Computed properties of Cs5AgSe3 (P-62m)

This crystal was derived from Rb5AgSe3 (P-62m; itself a randomly generated crystal) by replacing Rb by Cs.

PBE: plane-wave DFT (VASP), gave the structure
HSE06@PBE: hybrid DFT (GPAW), at the PBE geometry
PET-OMat-S: machine-learned potential, relaxed for itself
LDA: plane-wave DFT (GPAW), at the PBE geometry

Computing times, on virtual CPUs of a shared server
Method | k-points | One run
PBE (VASP) | 3×3×5 | not given
LDA (GPAW) | 3×3×5 | 2.4 min on 2 CPUs
HSE06@PBE (GPAW) | 2×2×3 | 78 s on 4 CPUs
PET-OMat-S | n/a | under 1 s on 1 CPU
One run is the wall time to compute the 9-atom cell from scratch, at fixed geometry with those k-points, plus any analysis of its bands, orbitals and charges, which differs between methods.

In PBE, the valence edge lies off the points of symmetry and was only roughly located, which at times puts the hole mass 10% or more off.

{"space_group": "P-62m (No. 189)", "abc_angstrom": [9.633, 9.633, 5.351], "angles": [90, 90, 120], "sites": [["Se", "3f", 0, 0.2773, 0], ["Cs", "3g", 0, 0.7338, 0.5], ["Cs", "2c", 0.3333, 0.6667, 0], ["Ag", "1a", 0, 0, 0]]}

Band gap (eV): PBE gives 0.88, HSE06@PBE gives 1.72, LDA gives 0.67
Formation energy (eV/atom): PBE gives −0.872, PET-OMat-S gives −0.888
Volume per atom (Å³): PBE gives 47.77, PET-OMat-S gives 48.10
Bulk modulus (GPa): PET-OMat-S gives 11
Harmonic-mean electron mass (m_e): PBE gives 0.312
Harmonic-mean hole mass (m_e): PBE gives 2.06

In PBE the gap is indirect; the valence edge is mainly Se p and Ag d; the conduction edge is mainly Cs s and Se s.

At 0 K, PET-OMat-S finds no imaginary vibration in a supercell of 18 atoms.